Relaxed structures: amorphous Si30Te55Se15

A learned potential made each cell by melting and quenching, and DFT then relaxed it at 0 K.

A cell of the glass, with its volume free (15 Se, 30 Si and 55 Te atoms), relaxed in r2SCAN+rVV10:
100
Lattice="15.292 0 0 0 15.292 0 0 0 15.292" pbc="T T T"
Te 9.641 5.575 0.41
Te 0.426 15.17 0.438
Si 2.738 0.837 0.509
Te 12.151 14.136 0.712
Si 5.031 6.554 0.823
Te 6.675 8.512 0.761
Te 2.142 3.282 0.869
Te 1.265 12.624 1.062
Te 8.591 1.775 1.238
Si 10.844 7.577 1.427
Te 12.822 11.576 1.922
Se 12.196 3.142 2.094
Si 9.929 3.728 2.087
Te 13.063 6.778 2.343
Te 4.262 15.218 2.311
Te 4.34 11.179 2.51
Si 2.881 13.205 2.886
Si 5.228 5.744 3.076
Te 5.405 3.234 3.239
Te 1.336 6.519 3.199
Te 10.027 8.929 3.352
Te 7.466 6.943 3.482
Te 0.802 9.15 3.719
Se 10.029 13.858 3.672
Se 14.015 14.258 3.812
Si 12.099 12.936 3.861
Te 13.086 9.024 3.973
Te 0.953 1.951 4.201
Si 12.373 2.668 4.324
Te 9.105 4.385 4.38
Si 3.472 6.292 4.538
Si 13.975 1.021 4.752
Te 5.612 11.081 4.954
Se 2.131 13.305 5.078
Te 6.646 13.638 5.286
Te 10.258 1.944 5.364
Te 13.299 4.688 5.55
Si 2.074 0.248 5.657
Si 4.888 3.289 5.722
Si 9.082 13.211 5.658
Te 3.906 8.418 5.779
Se 3.113 4.646 6.105
Te 12.406 11.955 6.142
Te 6.613 7.538 6.278
Te 9.849 10.887 6.353
Te 4.38 0.932 6.473
Te 9.526 6.385 7.185
Te 13.62 0.821 7.346
Te 6.791 3.582 7.454
Te 11.925 7.776 7.506
Te 9.53 14.701 7.69
Si 13.398 3.464 7.767
Te 1.057 0.524 7.959
Te 0.127 11.237 8.087
Te 7.154 10.969 8.44
Te 0.222 4.515 8.573
Se 3.447 12.673 8.638
Se 11.482 3.292 9.011
Te 6.143 7.456 9.176
Si 8.369 13.054 9.235
Te 5.133 4.515 9.452
Si 8.555 6.799 9.539
Te 13.03 11.356 9.562
Si 5.291 12.016 9.842
Si 11.649 7.303 9.939
Si 1.732 11.791 9.892
Te 3.964 1.973 10.239
Si 11.138 5.04 10.483
Te 6.441 14.182 10.451
Se 9.739 8.41 10.633
Se 8.845 4.845 10.747
Se 2.446 9.873 10.931
Te 9.917 11.946 10.89
Si 0.431 4.496 11.107
Te 13.742 8.017 11.099
Te 2.357 6.187 11.16
Si 13.729 12.875 11.503
Te 12.579 15.129 11.455
Si 4.503 10.617 11.596
Te 0.874 13.492 11.559
Se 5.631 8.667 12.125
Si 14.046 5.748 12.165
Se 0.704 2.565 12.321
Si 10.533 13.92 12.332
Si 3.044 2.548 12.478
Se 12.082 4.625 12.538
Te 8.593 0.164 12.777
Se 13.092 11.524 13.26
Te 3.984 0.528 13.641
Si 2.065 6.114 13.675
Te 4.607 11.758 13.874
Si 3.341 4.212 14.164
Si 5.103 9.333 14.24
Si 11.322 12.703 14.166
Te 10.335 1.663 14.366
Te 10.886 8.697 14.413
Se 5.495 4.977 14.484
Te 14.968 6.205 14.473
Te 9.547 11.033 14.9
Te 3.002 7.974 15.236

A cell of the glass, with its volume free (15 Se, 30 Si and 55 Te atoms), relaxed in r2SCAN+rVV10:
100
Lattice="15.2349 0 0 0 15.2349 0 0 0 15.2349" pbc="T T T"
Te 2.769 10.688 0.025
Te 13.838 11.519 0.001
Si 13.562 8.986 0.32
Te 9.477 10.821 0.379
Si 4.57 1.879 0.489
Si 5.589 7.117 0.949
Te 1.541 14.457 1.052
Se 5.727 9.376 1.389
Te 0.341 8.27 1.648
Te 11.492 8.761 1.799
Si 2.986 12.533 1.804
Te 7.973 0.643 1.862
Te 11.32 6.001 1.944
Te 5.351 13.278 1.901
Te 14.135 2.313 2.172
Te 11.501 13.93 2.44
Se 8.162 4.111 2.848
Te 14.581 5.885 2.829
Se 5.055 5.958 2.815
Te 14.894 13.278 2.812
Te 4.385 2.128 2.994
Si 12.774 0.624 3.492
Si 6.866 2.287 3.474
Si 9.574 15.108 3.63
Se 8.329 7.807 3.776
Si 7.112 5.872 3.87
Te 1.672 5.442 4.249
Te 2.367 11.995 4.178
Te 10.869 1.82 4.595
Te 8.897 11.348 4.576
Te 5.051 11.459 4.844
Te 14.715 15.076 4.933
Si 8.428 13.782 5.236
Te 4.457 8.621 5.415
Te 12.819 11.237 5.39
Te 5.999 14.278 5.512
Te 11.979 6.843 5.649
Te 7.517 2.188 5.969
Se 6.997 5.608 6.136
Si 8.034 7.685 6.078
Te 3.365 1.682 6.355
Te 0.541 8.94 6.441
Si 0.588 5.347 6.509
Si 10.567 11.578 6.468
Si 14.191 7.041 6.924
Si 6.265 8.887 7.07
Se 0.007 3.202 7.196
Si 10.108 7.653 7.219
Si 14.466 10.949 7.291
Te 9.978 13.925 7.254
Te 11.737 3.67 7.432
Te 0.922 12.867 7.424
Si 5.565 1.719 7.585
Te 2.675 5.645 7.915
Si 2.152 3.179 7.999
Te 6.518 11.224 8.074
Te 10.411 9.878 8.346
Se 5.654 3.652 8.838
Te 2.449 11.29 9.089
Te 5.749 14.935 9.1
Te 5.944 7.586 9.238
Si 11.973 5.331 9.332
Te 9.684 6.418 9.401
Te 13.902 6.943 9.409
Si 11.618 2.367 9.583
Te 13.534 11.121 9.667
Se 12.733 0.355 9.84
Te 9.245 1.702 10.162
Si 6.533 9.833 10.187
Te 2.144 2.13 10.286
Te 9.843 12.729 10.445
Si 4.502 2.93 10.693
Si 0.583 11.4 10.769
Si 10.724 15.044 10.77
Se 12.323 3.918 11.102
Se 8.442 9.647 11.517
Te 5.816 1.009 11.643
Se 4.468 5.006 11.716
Te 4.938 10.743 11.942
Se 0.856 9.695 12.334
Te 0.879 13.372 12.366
Te 11.676 12.163 12.553
Te 13.27 8.118 13.134
Te 10.793 6.917 13.232
Si 7.117 10.556 13.155
Te 10.956 14.731 13.418
Te 13.531 0.562 13.807
Si 4.303 4.593 13.948
Si 0.802 11.393 13.901
Te 7.893 12.729 14.207
Se 13.813 4.525 14.362
Te 2.512 2.99 14.729
Te 6.366 3.338 14.663
Se 3.874 6.737 14.706
Si 11.664 5.174 14.822
Te 4.637 14.731 14.824
Te 7.861 6.821 15.124
Si 7.476 9.325 15.121
Si 12.92 2.578 15.214
Se 10.68 3.096 15.164

A cell of the glass, with its volume free (15 Se, 30 Si and 55 Te atoms), relaxed in r2SCAN+rVV10:
100
Lattice="15.2386 0 0 0 15.2386 0 0 0 15.2386" pbc="T T T"
Si 10.085 11.25 0.108
Se 7.247 7.286 0.212
Se 12.957 3.048 0.696
Te 2.178 6.431 0.764
Si 4.313 13.327 0.859
Si 3.521 0.311 1.163
Te 10.288 13.466 1.217
Te 10.495 9.054 1.258
Si 11.406 4.475 1.511
Te 1.247 3.9 1.555
Te 14.162 12.235 1.664
Se 2.941 11.755 1.788
Se 6.38 13.121 1.815
Te 1.348 0.216 2.402
Te 5.265 1.615 2.456
Te 9.403 3.15 2.467
Te 4.609 6.003 2.645
Si 1.153 12.941 2.592
Te 1.103 7.889 3.207
Te 12.541 5.742 3.346
Si 6.057 14.688 3.449
Si 3.494 7.759 4.017
Te 11.151 1.741 4.093
Se 4.88 9.623 4.095
Si 13.803 11.855 4.13
Se 8.187 14.982 4.249
Te 12.566 9.673 4.465
Si 12.499 3.726 4.907
Te 6.496 6.05 4.91
Te 0.961 12.035 4.932
Se 4.614 13.768 4.983
Te 14.78 2.686 5.124
Te 8.738 11.366 5.171
Te 12.274 13.417 5.433
Si 6.011 8.39 5.675
Si 11.156 11.213 5.905
Te 9.926 7.536 6.077
Si 2.957 7.31 6.245
Te 0.739 8.576 6.197
Si 7.67 0.278 6.426
Te 2.539 4.854 6.39
Si 8.085 9.264 6.361
Te 7.771 2.755 6.744
Si 5.426 14.82 6.844
Te 13.996 6.485 6.875
Te 0.528 15.026 7.146
Te 11.767 4.379 7.184
Se 4.193 1.402 7.496
Si 14.53 1.942 7.543
Te 4.61 8.38 7.801
Si 0.722 5.336 8.097
Te 9.197 14.335 8.051
Te 12.161 1.522 8.328
Si 10.23 8.684 8.305
Te 11.746 10.685 8.339
Si 5.991 2.409 8.522
Te 5.371 13.055 8.641
Se 8.11 9.459 8.681
Se 0.249 3.345 9.12
Te 4.986 4.598 9.295
Te 8.556 5.368 9.3
Se 0.273 11.729 9.42
Si 15.14 14.017 9.371
Si 7.257 14.379 9.674
Te 11.039 6.687 9.82
Te 1.747 6.852 9.8
Te 12.705 14.282 9.751
Se 6.704 1.257 10.397
Si 6.7 5.487 10.973
Te 13.453 8.965 11.108
Te 3.601 10.706 11.057
Te 1.556 14.705 11.17
Si 1.543 12.192 11.268
Te 5.909 7.856 11.533
Te 7.844 13.107 11.771
Te 11.219 2.988 12.115
Te 13.516 4.612 12.091
Si 11.461 7.736 12.142
Te 0.151 7.295 12.298
Se 9.396 8.627 12.457
Te 9.655 15.11 12.5
Te 7.049 4.144 13.042
Te 11.693 11.51 13.371
Si 3.286 10.953 13.534
Te 0.797 11.392 13.584
Si 12.407 6.267 13.697
Se 4.602 12.824 13.881
Si 5.49 7.346 13.959
Te 13.268 0.007 14.119
Te 3.396 1.378 14.114
Te 4.594 4.969 14.112
Si 11.239 13.82 14.12
Te 1 2.755 14.343
Si 11.672 1.977 14.377
Si 8.745 8.815 14.707
Se 7.891 10.935 14.7
Te 10.281 5.598 14.847
Te 13.992 7.625 14.976
Te 4.007 9.089 15.118
Te 9.271 1.49 15.197

A cell of the glass, with its volume free (15 Se, 30 Si and 55 Te atoms), relaxed in r2SCAN+rVV10:
100
Lattice="15.3252 0 0 0 15.3252 0 0 0 15.3252" pbc="T T T"
Si 2.154 11.021 0.121
Te 10.684 14.532 0.166
Te 8.588 1.001 0.292
Te 4.617 10.552 0.325
Si 7.111 14.303 0.282
Te 5.739 6.45 0.593
Se 4.979 15.13 0.589
Te 0.736 6.025 1.119
Si 8.111 5.858 1.358
Si 1.642 3.765 1.838
Te 12.301 4.11 1.759
Te 8.964 8.209 1.862
Te 11.606 7.515 1.979
Se 14.543 9.441 1.973
Te 13.449 1.573 2.077
Se 7.583 12.954 2.083
Si 1.173 10.603 2.21
Si 9.813 13.484 2.294
Se 8.324 4.243 2.88
Te 11.296 11.544 2.937
Te 3.843 3.999 3.007
Se 0.578 12.63 3.028
Si 0.079 2.632 3.215
Te 2.598 9.128 3.674
Te 1.416 0.804 4.303
Si 12.475 4.332 4.263
Te 10.02 14.934 4.344
Te 5.11 12.278 4.789
Si 3.099 2.56 4.94
Se 14.669 4.061 4.891
Te 7.364 10.708 4.994
Si 11.392 12.942 5.047
Si 15.145 11.95 5.098
Te 7.864 5.773 5.173
Te 11.763 6.587 5.187
Se 10.98 2.99 5.395
Te 5.108 1.151 5.524
Si 3.365 10.663 5.55
Te 13.788 9.902 5.685
Te 13.65 13.888 5.701
Si 10.075 4.961 6.154
Te 0.101 7.699 6.271
Te 4.974 5.152 6.496
Te 1.723 12.201 6.695
Te 2.417 4.03 6.907
Se 7.632 14.243 6.891
Si 8.195 12.017 6.994
Te 4.202 8.944 7.207
Te 10.679 11.726 7.152
Si 5.694 2.859 7.271
Te 8.116 7.73 7.453
Se 7.904 2.35 7.738
Te 1.691 8.444 8.323
Si 10.176 4.917 8.532
Te 14.117 5 8.502
Se 11.911 8.383 8.513
Te 4.074 14.215 8.56
Te 14.635 1.053 8.799
Si 6.563 13.823 8.876
Si 12 6.2 9.177
Te 7.132 11.389 9.194
Te 7.97 5.848 9.42
Te 10.852 2.64 9.524
Te 4.733 2.676 9.596
Si 7.089 1.897 9.857
Si 13.371 2.995 9.851
Se 7.505 15.084 10.548
Te 0.828 12.959 10.63
Te 12.34 13.559 10.651
Si 12 8.818 10.758
Si 14.515 14.854 10.82
Si 3.28 13.636 10.867
Te 1.511 3.425 11.111
Se 13.967 9.886 11.234
Te 4.196 11.328 11.515
Te 11.95 6.468 11.662
Te 10.364 10.448 11.753
Si 14.495 2.85 11.935
Te 8.24 3.031 11.86
Te 4.713 7.446 12.138
Si 12.635 11.536 12.133
Se 3.818 0.004 12.317
Te 1.6 5.925 12.27
Te 7.056 8.966 12.568
Te 8.44 6.449 12.663
Se 14.535 0.713 12.776
Te 5.838 3.284 13.268
Si 6.064 5.794 13.518
Te 7.456 12.838 13.559
Se 13.874 4.106 13.731
Si 5.073 12.113 13.739
Te 1.093 9.365 13.847
Si 3.891 14.04 14.221
Si 0.714 4.707 14.321
Te 13.283 12.027 14.525
Te 12.556 7.831 14.667
Te 2.065 2.672 14.902
Te 9.522 4.903 14.868
Te 1.556 13.424 14.856
Si 14.206 9.686 15.058

A cell of the glass, with its volume free (15 Se, 30 Si and 55 Te atoms), relaxed in r2SCAN+rVV10:
100
Lattice="15.0126 0 0 0 15.0126 0 0 0 15.0126" pbc="T T T"
Si 5.904 6.151 0.005
Si 7.565 4.506 0.302
Te 13.716 7.998 0.427
Te 4.224 10.087 0.38
Te 10.833 10.594 0.357
Te 9.565 7.878 0.836
Te 1.418 2.431 1.004
Te 5.733 0.686 1.122
Te 13.752 13.047 1.292
Si 0.854 11.679 1.359
Si 14.256 5.759 1.498
Te 9.716 0.451 1.594
Si 8.136 13.466 1.649
Te 2.947 13.019 1.754
Si 11.837 7.572 2.022
Te 5.265 7.219 2.187
Si 9.564 11.688 2.275
Te 1.47 6.268 2.64
Te 7.825 3.642 2.654
Se 12.364 5.438 2.752
Si 1.936 3.822 3.057
Se 8.151 10.114 3.205
Te 0.442 10.093 3.32
Te 6.296 13.669 3.31
Si 5.901 5.12 3.46
Te 1.751 14.912 3.452
Te 4.312 3.145 3.663
Se 11.878 9.101 3.751
Si 10.125 0.037 4.018
Te 9.298 6.422 4.098
Te 10.907 12.648 4.24
Si 9.691 8.888 4.411
Te 12.344 1.211 4.52
Te 0.43 3.173 4.988
Si 7.036 6.249 5.221
Se 3.676 10.3 5.164
Si 1.585 11.263 5.261
Te 8.196 0.733 5.545
Si 1.97 13.58 5.558
Se 6.356 8.36 5.814
Te 11.367 3.41 5.886
Te 3.068 6.397 6.009
Se 14.199 6.851 6.172
Si 0.818 5.234 6.421
Se 10.019 9.422 6.594
Te 4.181 13.836 6.741
Se 0.305 14.413 6.927
Si 4.585 11.364 6.994
Si 9.989 1.64 7.072
Te 7.832 4.956 7.168
Te 14.993 10.62 7.154
Te 7.079 11.641 7.227
Si 7.861 9.249 7.329
Te 11.67 14.876 7.648
Te 4.639 2.422 7.676
Si 5.662 4.593 8.413
Si 13.848 6.474 8.417
Si 0.442 12.712 8.507
Te 3.998 6.472 8.58
Te 0.322 4.476 8.759
Te 11.388 6.253 8.865
Se 9.289 2.647 9.007
Te 3.371 10.196 8.957
Te 1.64 0.997 9.388
Te 9.921 13.844 9.54
Te 7.892 8.058 9.578
Se 11.145 10.392 9.595
Te 2.477 12.546 10.028
Se 13.753 13.292 9.961
Te 14.424 8.29 10.128
Si 5.128 2.219 10.165
Si 11.926 8.311 10.228
Si 8.858 0.925 10.424
Se 6.268 4.172 10.594
Te 6.446 0.143 10.733
Si 14.77 0.158 10.877
Se 13.262 1.919 10.945
Si 9.44 9.598 10.919
Te 5.786 10.988 11.282
Te 2.966 2.335 11.478
Te 2.924 8.349 11.854
Se 10.765 8.209 12.209
Te 8.324 11.379 12.33
Te 9.597 2.127 12.615
Si 12.015 1.399 12.793
Te 0.375 5.182 12.885
Te 14.044 10.859 12.967
Si 4.891 9.393 13.097
Te 11.562 13.959 13.147
Te 0.735 14.735 13.16
Te 6.838 7.759 13.325
Si 13.854 13.191 13.803
Te 6.303 2.713 13.935
Te 4.083 4.649 14.155
Te 2.144 7.046 14.226
Se 1.296 10.678 14.323
Te 9.746 5.339 14.355
Te 6.859 13.716 14.498
Te 12.58 2.576 14.979
Si 14.702 3.978 15.001

A cell of the glass, with its volume free (15 Se, 30 Si and 55 Te atoms), relaxed in r2SCAN+rVV10:
100
Lattice="15.1524 0 0 0 15.1524 0 0 0 15.1524" pbc="T T T"
Te 14.279 5.973 0.506
Te 9.748 12.463 0.745
Te 5.487 12.044 0.849
Te 14.509 2.21 1.124
Te 7.417 0.682 1.243
Te 5.286 4.466 1.319
Te 1.399 9.472 1.256
Si 1.351 5.504 1.644
Te 9.506 3.944 1.723
Te 14.113 13.063 1.833
Te 11.067 0.312 2.138
Se 8.135 7.603 2.084
Si 13.562 0.305 2.53
Te 5.606 1.986 2.753
Si 1.791 7.515 2.793
Te 1.289 3.322 2.921
Te 2.669 14.141 2.931
Te 10.122 10.826 3.024
Te 4.253 7.73 3.117
Si 9.21 5.947 3.249
Si 10.418 2.357 3.49
Si 0.441 13.392 3.86
Te 4.144 5.159 4.048
Te 13.765 9.688 4.122
Te 11.288 7.019 4.193
Se 12.375 3.2 4.389
Se 5.759 13.477 4.806
Te 14.447 0.239 4.917
Te 0.284 7.662 4.871
Te 10.548 12.669 5.043
Te 8.629 1.632 5.127
Se 8.088 5.521 5.208
Si 3.665 14.363 5.246
Te 0.71 11.372 5.354
Te 3.707 1.704 5.754
Si 10.183 5.802 6.116
Se 8.072 9.724 6.082
Te 0.242 3.969 6.262
Si 11.426 3.81 6.393
Si 8.736 11.846 6.62
Si 6.696 12.994 6.847
Te 4.925 7.834 7.037
Te 2.138 13.42 6.961
Si 10.109 2.054 7.127
Se 5.741 4.137 7.258
Te 1.864 5.569 7.826
Si 6.526 9.611 7.773
Te 11.355 15.106 7.752
Te 13.29 4.321 8.043
Se 5.335 11.543 8.013
Te 13.803 8.09 8.082
Te 10.293 7.215 8.196
Te 7.079 15.113 8.174
Si 3.814 4.052 8.497
Si 6.005 6.068 8.468
Te 3.101 1.655 8.553
Te 8.764 2.981 8.991
Te 9.562 11.871 9.014
Si 9.331 14.373 9.117
Si 8.039 6.921 9.321
Se 7.275 9.019 9.872
Se 14.684 0.893 10.308
Si 13.117 7.917 10.41
Te 14.863 11.269 10.439
Te 4.594 5.394 10.499
Se 3.37 9.998 10.513
Te 3.046 13.851 10.543
Te 10.685 2.413 11.19
Te 10.988 9.146 11.187
Si 2.015 11.704 11.302
Si 10.035 15.106 11.284
Si 1.349 0.272 11.541
Se 5.925 0.751 11.49
Te 12.78 5.675 11.566
Te 8.445 5.785 11.569
Te 11.983 13.525 11.619
Te 2.493 2.55 11.788
Si 14.549 9.145 11.774
Te 6.27 12.097 11.847
Si 13.555 0.234 12.241
Si 10.659 6.87 12.219
Te 1.424 7.621 12.605
Si 3.238 9.522 12.732
Si 6.779 14.312 12.904
Si 4.605 1.823 13.042
Se 8.979 14.697 13.326
Te 12.449 1.986 13.572
Se 2.258 11.387 13.575
Te 0.321 14.413 13.58
Te 5.303 8.607 13.822
Te 6.224 3.55 13.854
Se 13.632 9.506 13.863
Si 6.531 10.863 14.031
Te 8.976 10.267 14.449
Se 10.674 6.653 14.485
Te 3.607 0.346 14.807
Si 0.059 8.141 14.782
Te 3.009 5.166 14.91
Te 8.108 6.672 14.865
Si 5.823 14.351 15.065
